Relaxed structures from a DFT study of these cases:
- tricarbonyl(trimethylenemethane)ruthenium adsorbed on a full inhibitor layer of trichloro(propyl)silane (bound by Si(nPr)Cl3 → SiC3H7Cl2* + Cl*; 1.7 per nm²) on bare TiN(100)
- the reaction Ru(tmm)(CO)3 → Ru(tmm)(CO)2* + CO* (Ru(tmm)(CO)3 = tricarbonyl(trimethylenemethane)ruthenium) at a full inhibitor layer of trichloro(propyl)silane (bound by Si(nPr)Cl3 → SiC3H7Cl2* + Cl*; 1.7 per nm²) on bare TiN(100)
- tricarbonyl(trimethylenemethane)ruthenium adsorbed on a full inhibitor layer of trichloro(propyl)silane (bound by Si(nPr)Cl3 → SiC3H7Cl2* + Cl*; 1.7 per nm²), less one molecule per cell, on bare TiN(100)
- the reaction Ru(tmm)(CO)3 → Ru(tmm)(CO)2* + CO* (Ru(tmm)(CO)3 = tricarbonyl(trimethylenemethane)ruthenium) at a full inhibitor layer of trichloro(propyl)silane (bound by Si(nPr)Cl3 → SiC3H7Cl2* + Cl*; 1.7 per nm²), less one molecule per cell, on bare TiN(100)

They can include metastable forms and reference structures, such as a clean host or a free molecule. Learned potentials proposed many of the starting structures, and made any amorphous part.

A slab (C16Cl9H27N80O3RuSi3Ti80), relaxed in r2SCAN+rVV10 with the first 80 atoms held:
219
Lattice="13.3585 0 0 0 13.3585 0 0 0 27.5" pbc="T T F"
N 0 0 6
N 6.679 0 6
Ti 4.676 0.668 6
Ti 11.355 0.668 6
N 2.672 1.336 6
N 9.351 1.336 6
Ti 0.668 2.004 6
Ti 7.347 2.004 6
N 5.343 2.672 6
N 12.023 2.672 6
Ti 3.34 3.34 6
Ti 10.019 3.34 6
N 1.336 4.008 6
N 8.015 4.008 6
Ti 6.011 4.676 6
Ti 12.691 4.676 6
N 4.008 5.343 6
N 10.687 5.343 6
Ti 2.004 6.011 6
Ti 8.683 6.011 6
N 0 6.679 6
N 6.679 6.679 6
Ti 4.676 7.347 6
Ti 11.355 7.347 6
N 2.672 8.015 6
N 9.351 8.015 6
Ti 0.668 8.683 6
Ti 7.347 8.683 6
N 5.343 9.351 6
N 12.023 9.351 6
Ti 3.34 10.019 6
Ti 10.019 10.019 6
N 1.336 10.687 6
N 8.015 10.687 6
Ti 6.011 11.355 6
Ti 12.691 11.355 6
N 4.008 12.023 6
N 10.687 12.023 6
Ti 2.004 12.691 6
Ti 8.683 12.691 6
Ti 0 0 8.112
Ti 6.679 0 8.112
N 4.676 0.668 8.112
N 11.355 0.668 8.112
Ti 2.672 1.336 8.112
Ti 9.351 1.336 8.112
N 0.668 2.004 8.112
N 7.347 2.004 8.112
Ti 5.343 2.672 8.112
Ti 12.023 2.672 8.112
N 3.34 3.34 8.112
N 10.019 3.34 8.112
Ti 1.336 4.008 8.112
Ti 8.015 4.008 8.112
N 6.011 4.676 8.112
N 12.691 4.676 8.112
Ti 4.008 5.343 8.112
Ti 10.687 5.343 8.112
N 2.004 6.011 8.112
N 8.683 6.011 8.112
Ti 0 6.679 8.112
Ti 6.679 6.679 8.112
N 4.676 7.347 8.112
N 11.355 7.347 8.112
Ti 2.672 8.015 8.112
Ti 9.351 8.015 8.112
N 0.668 8.683 8.112
N 7.347 8.683 8.112
Ti 5.343 9.351 8.112
Ti 12.023 9.351 8.112
N 3.34 10.019 8.112
N 10.019 10.019 8.112
Ti 1.336 10.687 8.112
Ti 8.015 10.687 8.112
N 6.011 11.355 8.112
N 12.691 11.355 8.112
Ti 4.008 12.023 8.112
Ti 10.687 12.023 8.112
N 2.004 12.691 8.112
N 8.683 12.691 8.112
N 6.677 0 10.244
Ti 4.654 0.7 10.213
Ti 11.348 0.652 10.241
Ti 0.696 2.001 10.241
Ti 7.354 2.02 10.238
N 5.346 2.673 10.227
N 12.024 2.666 10.244
Ti 3.343 3.328 10.24
Ti 10.006 3.35 10.235
Ti 5.998 4.657 10.232
Ti 12.665 4.682 10.219
Ti 2.022 6.012 10.25
Ti 8.709 5.982 10.228
N 0.005 6.68 10.249
N 6.682 6.679 10.248
Ti 4.657 7.357 10.239
Ti 11.356 7.353 10.218
N 2.664 8.012 10.237
N 9.348 8.016 10.245
Ti 0.667 8.695 10.24
Ti 7.342 8.703 10.237
N 5.341 9.348 10.246
Ti 3.335 9.992 10.23
Ti 10.04 10.033 10.233
N 8.022 10.686 10.246
Ti 6.016 11.335 10.229
Ti 12.683 11.34 10.24
N 4.007 12.024 10.241
N 10.693 12.022 10.227
Ti 1.992 12.699 10.231
Ti 8.706 12.676 10.224
N 2.669 1.335 10.267
N 9.351 1.336 10.254
N 1.333 4.012 10.252
N 8.01 4.009 10.252
N 4.008 5.341 10.258
N 10.687 5.345 10.265
N 12.026 9.348 10.269
N 1.336 10.69 10.254
N 13.355 13.357 10.257
Ti 12.006 2.678 12.228
Ti 6.678 6.693 12.234
Ti 13.352 6.678 12.245
Ti 9.355 8.015 12.24
Ti 4.011 12.034 12.23
Ti 6.675 13.353 12.229
Ti 0.001 0.01 12.3
N 4.695 0.656 12.318
N 11.357 0.676 12.339
Ti 9.337 1.326 12.317
N 7.349 1.991 12.343
Ti 5.351 2.65 12.33
N 3.333 3.342 12.324
Ti 1.338 4.011 12.295
Ti 8.025 4.02 12.324
N 6.016 4.694 12.283
N 12.691 4.673 12.303
Ti 4.006 5.353 12.324
N 8.68 6.024 12.337
N 4.685 7.341 12.346
N 11.354 7.346 12.282
N 0.662 8.68 12.337
Ti 5.353 9.361 12.315
N 3.349 10.035 12.278
N 10.017 10.007 12.305
Ti 1.331 10.693 12.313
Ti 7.995 10.682 12.31
Ti 10.71 12.008 12.324
N 2.006 12.688 12.318
N 8.667 12.691 12.281
Ti 2.676 1.328 12.441
N 0.652 2.007 12.355
N 10.02 3.335 12.354
N 1.996 6.011 12.382
Ti 2.669 7.995 12.35
N 7.353 8.676 12.376
N 6.006 11.369 12.353
N 12.696 11.351 12.356
Ti 10.692 5.348 12.475
Ti 12.028 9.342 12.483
O 1.043 4.04 14.604
O 13.165 0.085 14.668
Cl 2.84 1.225 14.778
Cl 10.852 5.455 14.781
Cl 11.906 9.185 14.799
Cl 9.243 0.872 14.922
Si 5.584 3.328 14.858
Cl 7.619 4.169 14.923
Si 2.913 8.771 14.876
Cl 5.011 9.443 14.934
Cl 1.825 10.678 14.92
Cl 8.182 10.934 14.904
Si 10.024 12.145 14.862
Cl 4.331 5.156 14.96
H 6.083 0.455 15.173
H 0.781 6.8 15.314
C 0.501 3.455 15.44
C 13.104 0.899 15.488
C 5.992 0.305 16.257
H 4.959 0.003 16.442
C 0.808 6.662 16.401
H 6.652 12.84 16.53
H 1.487 5.828 16.599
Ru 13.095 2.316 16.746
C 5.451 2.768 16.653
H 13.159 6.38 16.709
C 2.725 8.292 16.69
C 10.543 11.964 16.663
H 7.392 1.839 16.839
H 4.4 2.513 16.815
C 11.229 2.848 16.773
H 10.897 10.931 16.754
H 11.423 12.603 16.808
H 3.405 7.45 16.87
H 0.617 8.75 16.877
C 6.344 1.578 17.017
O 10.156 3.148 17.006
C 1.296 7.922 17.099
H 5.682 3.634 17.283
H 3.102 9.133 17.283
H 8.596 11.674 17.548
H 2.406 2.588 17.634
H 1.949 0.808 17.675
C 9.495 12.269 17.736
H 9.19 13.319 17.669
C 1.644 1.838 17.801
H 6.258 1.386 18.092
H 1.262 7.775 18.183
H 0.858 4.293 18.466
H 13.115 0.136 18.589
C 0.119 3.515 18.608
C 12.856 1.185 18.672
C 0.549 2.153 18.661
H 12.574 3.803 19.132
C 10.003 11.965 19.141
H 11.94 1.413 19.203
H 10.29 10.914 19.231
H 10.881 12.567 19.383
H 9.238 12.17 19.892

A slab (C16Cl9H27N80O3RuSi3Ti80), relaxed in r2SCAN+rVV10 with the first 80 atoms held:
219
Lattice="13.3585 0 0 0 13.3585 0 0 0 27.5" pbc="T T F"
N 0 0 6
N 6.679 0 6
Ti 4.676 0.668 6
Ti 11.355 0.668 6
N 2.672 1.336 6
N 9.351 1.336 6
Ti 0.668 2.004 6
Ti 7.347 2.004 6
N 5.343 2.672 6
N 12.023 2.672 6
Ti 3.34 3.34 6
Ti 10.019 3.34 6
N 1.336 4.008 6
N 8.015 4.008 6
Ti 6.011 4.676 6
Ti 12.691 4.676 6
N 4.008 5.343 6
N 10.687 5.343 6
Ti 2.004 6.011 6
Ti 8.683 6.011 6
N 0 6.679 6
N 6.679 6.679 6
Ti 4.676 7.347 6
Ti 11.355 7.347 6
N 2.672 8.015 6
N 9.351 8.015 6
Ti 0.668 8.683 6
Ti 7.347 8.683 6
N 5.343 9.351 6
N 12.023 9.351 6
Ti 3.34 10.019 6
Ti 10.019 10.019 6
N 1.336 10.687 6
N 8.015 10.687 6
Ti 6.011 11.355 6
Ti 12.691 11.355 6
N 4.008 12.023 6
N 10.687 12.023 6
Ti 2.004 12.691 6
Ti 8.683 12.691 6
Ti 0 0 8.112
Ti 6.679 0 8.112
N 4.676 0.668 8.112
N 11.355 0.668 8.112
Ti 2.672 1.336 8.112
Ti 9.351 1.336 8.112
N 0.668 2.004 8.112
N 7.347 2.004 8.112
Ti 5.343 2.672 8.112
Ti 12.023 2.672 8.112
N 3.34 3.34 8.112
N 10.019 3.34 8.112
Ti 1.336 4.008 8.112
Ti 8.015 4.008 8.112
N 6.011 4.676 8.112
N 12.691 4.676 8.112
Ti 4.008 5.343 8.112
Ti 10.687 5.343 8.112
N 2.004 6.011 8.112
N 8.683 6.011 8.112
Ti 0 6.679 8.112
Ti 6.679 6.679 8.112
N 4.676 7.347 8.112
N 11.355 7.347 8.112
Ti 2.672 8.015 8.112
Ti 9.351 8.015 8.112
N 0.668 8.683 8.112
N 7.347 8.683 8.112
Ti 5.343 9.351 8.112
Ti 12.023 9.351 8.112
N 3.34 10.019 8.112
N 10.019 10.019 8.112
Ti 1.336 10.687 8.112
Ti 8.015 10.687 8.112
N 6.011 11.355 8.112
N 12.691 11.355 8.112
Ti 4.008 12.023 8.112
Ti 10.687 12.023 8.112
N 2.004 12.691 8.112
N 8.683 12.691 8.112
N 6.678 0.001 10.244
Ti 4.654 0.699 10.213
Ti 7.35 2.019 10.235
N 5.343 2.674 10.227
Ti 3.338 3.329 10.241
Ti 10.007 3.35 10.234
Ti 5.999 4.656 10.231
Ti 12.669 4.68 10.22
Ti 2.019 6.013 10.245
Ti 8.707 5.984 10.226
N 0.004 6.68 10.247
N 6.681 6.678 10.247
Ti 11.355 7.348 10.217
Ti 4.658 7.357 10.239
N 2.664 8.012 10.236
N 9.348 8.017 10.245
Ti 0.665 8.693 10.237
Ti 7.341 8.702 10.237
N 5.342 9.348 10.246
Ti 3.337 9.992 10.227
Ti 10.042 10.033 10.231
N 8.024 10.686 10.247
Ti 6.02 11.336 10.226
N 4.005 12.024 10.241
N 10.694 12.023 10.233
Ti 1.977 12.704 10.24
Ti 8.705 12.679 10.223
N 13.355 13.356 10.22
Ti 11.367 0.646 10.256
N 2.669 1.335 10.271
N 9.354 1.335 10.254
Ti 0.689 1.987 10.259
N 12.024 2.665 10.252
N 1.331 4.009 10.259
N 8.01 4.008 10.252
N 4.007 5.34 10.259
N 10.687 5.343 10.264
N 12.027 9.35 10.266
N 1.336 10.689 10.258
Ti 12.688 11.355 10.256
Ti 11.999 2.684 12.241
Ti 6.677 6.692 12.233
Ti 13.354 6.678 12.245
Ti 9.355 8.015 12.238
Ti 4.009 12.032 12.229
Ti 6.674 13.355 12.23
Ti -0.001 0.007 12.344
N 4.693 0.657 12.321
N 11.339 0.681 12.34
Ti 9.34 1.322 12.32
N 0.665 2.027 12.344
N 7.346 1.992 12.34
Ti 5.349 2.653 12.331
N 3.334 3.342 12.327
Ti 1.332 4.002 12.321
Ti 8.026 4.017 12.325
N 6.015 4.694 12.28
N 12.685 4.676 12.301
Ti 4.004 5.352 12.326
N 8.679 6.024 12.332
N 4.686 7.341 12.345
N 11.353 7.345 12.279
N 0.664 8.678 12.338
Ti 5.354 9.361 12.316
N 3.352 10.034 12.277
N 10.016 10.008 12.304
Ti 1.335 10.684 12.319
Ti 8 10.684 12.313
N 6.007 11.369 12.349
Ti 10.711 12.011 12.34
N 2.023 12.682 12.312
N 8.668 12.692 12.281
N 10.018 3.337 12.354
N 1.996 6.013 12.378
Ti 2.672 7.997 12.351
N 7.354 8.676 12.375
N 12.693 11.329 12.354
Ti 2.685 1.328 12.455
Ti 10.691 5.354 12.489
Ti 12.027 9.347 12.486
C 13.24 0.203 14.474
O 1.016 4.025 14.575
Cl 2.806 1.214 14.789
Cl 10.823 5.486 14.774
Cl 11.894 9.208 14.798
Cl 9.255 0.894 14.915
Si 5.586 3.333 14.858
Cl 7.621 4.168 14.917
Si 2.921 8.767 14.875
Cl 5.018 9.443 14.932
Cl 1.831 10.676 14.916
Cl 8.174 10.946 14.901
Si 10.016 12.163 14.883
Cl 4.334 5.159 14.954
H 6.102 0.466 15.149
H 0.702 6.941 15.219
C 0.479 3.429 15.426
O 13.089 0.494 15.575
C 6.007 0.308 16.232
C 0.77 6.712 16.29
H 4.975 0.001 16.411
H 1.452 5.865 16.391
H 6.669 12.844 16.501
C 5.45 2.762 16.646
H 13.132 6.403 16.608
C 2.721 8.277 16.681
C 10.502 11.98 16.691
H 7.398 1.846 16.829
Ru 13.137 2.438 16.839
H 4.401 2.497 16.802
C 11.284 2.873 16.794
H 10.793 10.93 16.803
H 11.414 12.568 16.844
H 3.39 7.424 16.852
H 0.623 8.768 16.907
C 6.352 1.576 17.002
O 10.206 3.195 17.012
C 1.285 7.912 17.069
H 5.671 3.625 17.283
H 3.101 9.104 17.29
H 9.196 0.062 17.638
H 2.485 2.804 17.65
H 8.539 11.795 17.577
C 9.459 12.364 17.744
H 2.046 1.02 17.79
C 1.736 2.055 17.873
H 6.264 1.376 18.075
H 1.251 7.693 18.142
H 0.893 4.53 18.268
C 0.169 3.755 18.485
C 0.648 2.409 18.715
H 13.204 0.398 18.82
C 12.958 1.455 18.853
H 12.636 4.085 19.005
C 9.962 12.101 19.159
H 10.205 11.045 19.296
H 12.07 1.726 19.409
H 10.865 12.678 19.366
H 9.211 12.373 19.904

A slab (C16Cl9H27N80O3RuSi3Ti80), relaxed in r2SCAN+rVV10 with the first 80 atoms held:
219
Lattice="13.3585 0 0 0 13.3585 0 0 0 27.5" pbc="T T F"
N 0 0 6
N 6.679 0 6
Ti 4.676 0.668 6
Ti 11.355 0.668 6
N 2.672 1.336 6
N 9.351 1.336 6
Ti 0.668 2.004 6
Ti 7.347 2.004 6
N 5.343 2.672 6
N 12.023 2.672 6
Ti 3.34 3.34 6
Ti 10.019 3.34 6
N 1.336 4.008 6
N 8.015 4.008 6
Ti 6.011 4.676 6
Ti 12.691 4.676 6
N 4.008 5.343 6
N 10.687 5.343 6
Ti 2.004 6.011 6
Ti 8.683 6.011 6
N 0 6.679 6
N 6.679 6.679 6
Ti 4.676 7.347 6
Ti 11.355 7.347 6
N 2.672 8.015 6
N 9.351 8.015 6
Ti 0.668 8.683 6
Ti 7.347 8.683 6
N 5.343 9.351 6
N 12.023 9.351 6
Ti 3.34 10.019 6
Ti 10.019 10.019 6
N 1.336 10.687 6
N 8.015 10.687 6
Ti 6.011 11.355 6
Ti 12.691 11.355 6
N 4.008 12.023 6
N 10.687 12.023 6
Ti 2.004 12.691 6
Ti 8.683 12.691 6
Ti 0 0 8.112
Ti 6.679 0 8.112
N 4.676 0.668 8.112
N 11.355 0.668 8.112
Ti 2.672 1.336 8.112
Ti 9.351 1.336 8.112
N 0.668 2.004 8.112
N 7.347 2.004 8.112
Ti 5.343 2.672 8.112
Ti 12.023 2.672 8.112
N 3.34 3.34 8.112
N 10.019 3.34 8.112
Ti 1.336 4.008 8.112
Ti 8.015 4.008 8.112
N 6.011 4.676 8.112
N 12.691 4.676 8.112
Ti 4.008 5.343 8.112
Ti 10.687 5.343 8.112
N 2.004 6.011 8.112
N 8.683 6.011 8.112
Ti 0 6.679 8.112
Ti 6.679 6.679 8.112
N 4.676 7.347 8.112
N 11.355 7.347 8.112
Ti 2.672 8.015 8.112
Ti 9.351 8.015 8.112
N 0.668 8.683 8.112
N 7.347 8.683 8.112
Ti 5.343 9.351 8.112
Ti 12.023 9.351 8.112
N 3.34 10.019 8.112
N 10.019 10.019 8.112
Ti 1.336 10.687 8.112
Ti 8.015 10.687 8.112
N 6.011 11.355 8.112
N 12.691 11.355 8.112
Ti 4.008 12.023 8.112
Ti 10.687 12.023 8.112
N 2.004 12.691 8.112
N 8.683 12.691 8.112
N 6.676 0 10.243
Ti 4.657 0.696 10.227
Ti 11.364 0.652 10.25
Ti 0.669 1.989 10.25
Ti 7.345 2.019 10.231
N 5.344 2.672 10.223
N 12.019 2.667 10.243
Ti 3.348 3.332 10.229
Ti 10.015 3.346 10.237
N 8.014 4.008 10.249
Ti 6.004 4.655 10.222
Ti 12.662 4.681 10.236
Ti 2.012 6.022 10.236
Ti 8.711 5.986 10.225
N 6.685 6.679 10.243
Ti 11.371 7.346 10.231
Ti 4.662 7.359 10.232
N 2.665 8.015 10.235
N 9.353 8.015 10.246
Ti 0.664 8.686 10.248
Ti 7.343 8.704 10.235
N 5.343 9.349 10.245
Ti 3.338 9.996 10.226
Ti 10.044 10.028 10.232
N 8.024 10.686 10.246
Ti 6.017 11.338 10.226
N 4.003 12.027 10.244
N 10.693 12.022 10.233
Ti 8.701 12.676 10.223
N 13.354 13.354 10.22
N 2.664 1.339 10.269
N 9.35 1.334 10.253
N 1.33 4.009 10.253
N 4.008 5.344 10.253
N 10.688 5.344 10.27
N 0.006 6.677 10.259
N 12.029 9.348 10.271
N 1.337 10.689 10.259
Ti 12.689 11.352 10.255
Ti 1.981 12.704 10.252
Ti 6.68 6.694 12.228
Ti 9.356 8.015 12.241
Ti 4.006 12.04 12.236
Ti 6.669 13.354 12.233
Ti 0.01 0.001 12.326
N 11.336 0.667 12.325
Ti 9.327 1.32 12.313
N 0.654 2.016 12.332
N 7.343 1.992 12.333
Ti 5.345 2.649 12.328
Ti 11.986 2.666 12.282
N 10.003 3.336 12.339
N 3.338 3.358 12.304
Ti 1.336 3.996 12.274
Ti 8.021 4.015 12.317
N 6.02 4.694 12.273
N 12.685 4.669 12.322
Ti 4.015 5.347 12.312
N 2.023 6.004 12.331
N 8.672 6.024 12.323
Ti 0.014 6.673 12.312
N 4.69 7.342 12.335
N 11.356 7.345 12.299
Ti 2.682 7.998 12.342
N 0.673 8.679 12.348
Ti 5.356 9.36 12.314
N 3.356 10.031 12.276
N 10.017 10.007 12.306
Ti 1.343 10.687 12.319
Ti 8.002 10.683 12.311
N 6.006 11.368 12.349
Ti 10.707 12.014 12.339
N 2.027 12.696 12.35
N 8.664 12.688 12.28
N 4.677 0.665 12.371
Ti 2.667 1.36 12.385
N 7.356 8.675 12.373
N 12.693 11.333 12.351
Ti 10.685 5.354 12.493
Ti 12.031 9.344 12.497
O 11.817 2.511 14.543
C 0.001 13.233 14.511
O 0.402 6.28 14.6
Cl 10.661 5.51 14.79
Cl 11.914 9.257 14.81
Cl 9.141 0.874 14.915
Cl 2.564 1.837 14.893
Si 5.591 3.325 14.851
Cl 7.634 4.119 14.924
C 0.776 5.216 14.917
Cl 4.428 5.203 14.949
Si 2.94 8.74 14.893
Cl 5.054 9.383 14.924
Cl 1.922 10.683 14.92
Cl 8.176 10.917 14.9
Si 9.983 12.18 14.883
C 12.815 2.885 15.017
H 5.938 0.421 15.056
O 13.352 13.125 15.638
Ru 0.937 3.597 15.835
C 5.812 0.242 16.132
H 4.752 0.025 16.291
H 6.391 12.712 16.386
C 5.442 2.714 16.63
H 0.73 7.544 16.707
C 2.757 8.311 16.723
C 10.475 12.062 16.696
H 7.318 1.647 16.77
H 4.382 2.506 16.789
H 10.993 11.104 16.818
C 6.256 1.454 16.942
H 3.257 7.346 16.875
H 11.23 12.841 16.851
H 0.838 9.239 17.057
H 5.726 3.539 17.294
C 1.322 8.28 17.257
H 3.346 9.048 17.282
C 2.251 4.362 17.546
C 13.214 4.524 17.469
H 2.344 5.44 17.549
H 13.254 5.607 17.465
H 12.228 4.099 17.608
H 8.642 11.401 17.625
H 8.816 13.143 17.566
C 0.864 2.377 17.726
H 3.163 3.799 17.68
C 9.366 12.212 17.739
H 1.732 1.732 17.807
H 13.258 1.919 17.906
C 1.008 3.782 17.912
H 6.156 1.226 18.008
C 1.266 7.991 18.754
H 1.718 7.027 18.998
H 0.234 7.976 19.112
C 9.919 12.205 19.16
H 1.805 8.757 19.317
H 10.619 13.031 19.311
H 10.456 11.276 19.364
H 9.121 12.303 19.899

A slab (C9Cl9H21N80Si3Ti80), relaxed in r2SCAN+rVV10 with the first 80 atoms held:
202
Lattice="13.3585 0 0 0 13.3585 0 0 0 27.5" pbc="T T F"
N 0 0 6
N 6.679 0 6
Ti 4.676 0.668 6
Ti 11.355 0.668 6
N 2.672 1.336 6
N 9.351 1.336 6
Ti 0.668 2.004 6
Ti 7.347 2.004 6
N 5.343 2.672 6
N 12.023 2.672 6
Ti 3.34 3.34 6
Ti 10.019 3.34 6
N 1.336 4.008 6
N 8.015 4.008 6
Ti 6.011 4.676 6
Ti 12.691 4.676 6
N 4.008 5.343 6
N 10.687 5.343 6
Ti 2.004 6.011 6
Ti 8.683 6.011 6
N 0 6.679 6
N 6.679 6.679 6
Ti 4.676 7.347 6
Ti 11.355 7.347 6
N 2.672 8.015 6
N 9.351 8.015 6
Ti 0.668 8.683 6
Ti 7.347 8.683 6
N 5.343 9.351 6
N 12.023 9.351 6
Ti 3.34 10.019 6
Ti 10.019 10.019 6
N 1.336 10.687 6
N 8.015 10.687 6
Ti 6.011 11.355 6
Ti 12.691 11.355 6
N 4.008 12.023 6
N 10.687 12.023 6
Ti 2.004 12.691 6
Ti 8.683 12.691 6
Ti 0 0 8.112
Ti 6.679 0 8.112
N 4.676 0.668 8.112
N 11.355 0.668 8.112
Ti 2.672 1.336 8.112
Ti 9.351 1.336 8.112
N 0.668 2.004 8.112
N 7.347 2.004 8.112
Ti 5.343 2.672 8.112
Ti 12.023 2.672 8.112
N 3.34 3.34 8.112
N 10.019 3.34 8.112
Ti 1.336 4.008 8.112
Ti 8.015 4.008 8.112
N 6.011 4.676 8.112
N 12.691 4.676 8.112
Ti 4.008 5.343 8.112
Ti 10.687 5.343 8.112
N 2.004 6.011 8.112
N 8.683 6.011 8.112
Ti 0 6.679 8.112
Ti 6.679 6.679 8.112
N 4.676 7.347 8.112
N 11.355 7.347 8.112
Ti 2.672 8.015 8.112
Ti 9.351 8.015 8.112
N 0.668 8.683 8.112
N 7.347 8.683 8.112
Ti 5.343 9.351 8.112
Ti 12.023 9.351 8.112
N 3.34 10.019 8.112
N 10.019 10.019 8.112
Ti 1.336 10.687 8.112
Ti 8.015 10.687 8.112
N 6.011 11.355 8.112
N 12.691 11.355 8.112
Ti 4.008 12.023 8.112
Ti 10.687 12.023 8.112
N 2.004 12.691 8.112
N 8.683 12.691 8.112
N 6.676 0.001 10.249
Ti 4.651 0.699 10.219
Ti 11.337 0.658 10.234
Ti 0.697 1.998 10.216
Ti 7.354 2.016 10.243
N 5.349 2.672 10.225
N 12.023 2.667 10.244
Ti 3.352 3.32 10.228
Ti 10.006 3.351 10.235
N 1.334 4.015 10.244
Ti 5.999 4.658 10.23
Ti 12.654 4.685 10.216
Ti 2.025 6.022 10.239
Ti 8.711 5.982 10.231
N 0.004 6.679 10.25
N 6.683 6.679 10.248
Ti 4.659 7.358 10.238
Ti 11.355 7.353 10.221
N 2.665 8.015 10.232
N 9.347 8.017 10.248
Ti 0.666 8.692 10.238
Ti 7.342 8.703 10.24
Ti 3.335 9.989 10.231
Ti 10.039 10.035 10.234
Ti 6.016 11.34 10.233
Ti 12.681 11.333 10.233
N 4.01 12.022 10.242
N 10.692 12.023 10.227
Ti 2.006 12.697 10.222
Ti 8.704 12.677 10.228
N 13.355 13.355 10.249
N 2.67 1.334 10.265
N 9.348 1.337 10.255
N 8.009 4.008 10.256
N 4.009 5.34 10.255
N 10.686 5.344 10.268
N 5.343 9.349 10.251
N 12.025 9.346 10.27
N 1.337 10.69 10.255
N 8.023 10.687 10.253
Ti 0.012 0.013 12.24
Ti 12.012 2.677 12.233
Ti 1.343 4.002 12.233
Ti 6.679 6.693 12.235
Ti 13.353 6.673 12.248
Ti 9.354 8.014 12.243
Ti 4.007 12.035 12.233
Ti 6.674 13.355 12.239
N 4.677 0.659 12.348
N 11.372 0.678 12.348
Ti 9.338 1.329 12.323
N 0.648 2.012 12.324
N 7.345 1.992 12.347
Ti 5.338 2.646 12.331
N 3.327 3.34 12.313
N 10.02 3.334 12.346
Ti 8.016 4.018 12.328
N 6.014 4.693 12.282
N 12.706 4.667 12.323
Ti 4.008 5.351 12.321
N 8.679 6.022 12.343
N 4.685 7.34 12.344
N 11.354 7.34 12.286
Ti 2.668 7.991 12.344
N 0.662 8.678 12.334
Ti 5.352 9.361 12.322
N 3.349 10.035 12.278
N 10.018 10.012 12.304
Ti 1.33 10.689 12.315
Ti 8.006 10.688 12.321
Ti 10.724 12.021 12.33
N 2.004 12.689 12.316
N 8.669 12.696 12.286
N 1.994 5.999 12.384
N 7.355 8.678 12.381
N 6.007 11.369 12.358
N 12.703 11.358 12.362
Ti 2.662 1.332 12.473
Ti 10.691 5.346 12.501
Ti 12.024 9.341 12.486
Cl 2.506 1.332 14.8
Cl 10.831 5.399 14.792
Si 2.908 8.731 14.848
Cl 11.872 9.182 14.787
Cl 9.276 0.934 14.921
Si 5.536 3.319 14.852
Cl 7.573 4.145 14.941
Cl 4.299 5.152 14.941
Cl 1.802 10.62 14.932
Cl 8.238 10.98 14.932
Si 10.067 12.213 14.863
H 6.107 0.465 15.032
Cl 4.992 9.439 14.951
H 1.12 6.671 15.879
H 4.824 0 16.142
C 5.883 0.262 16.089
H 6.476 12.755 16.385
C 5.346 2.706 16.619
C 2.64 8.048 16.57
H 0.478 8.144 16.564
C 10.677 12.083 16.63
H 4.283 2.477 16.747
H 3.43 7.308 16.743
C 1.26 7.391 16.696
H 11.092 11.075 16.734
H 11.531 12.771 16.695
H 7.26 1.73 16.856
C 6.2 1.477 16.952
H 5.584 3.538 17.29
H 2.771 8.835 17.32
H 9.247 0.013 17.619
H 8.844 11.667 17.685
C 9.677 12.373 17.751
H 6.042 1.216 18.003
C 1.073 6.68 18.03
H 0.082 6.228 18.099
H 1.817 5.889 18.156
H 1.185 7.378 18.863
C 10.322 12.274 19.129
H 11.134 12.997 19.232
H 10.742 11.279 19.291
H 9.597 12.467 19.921
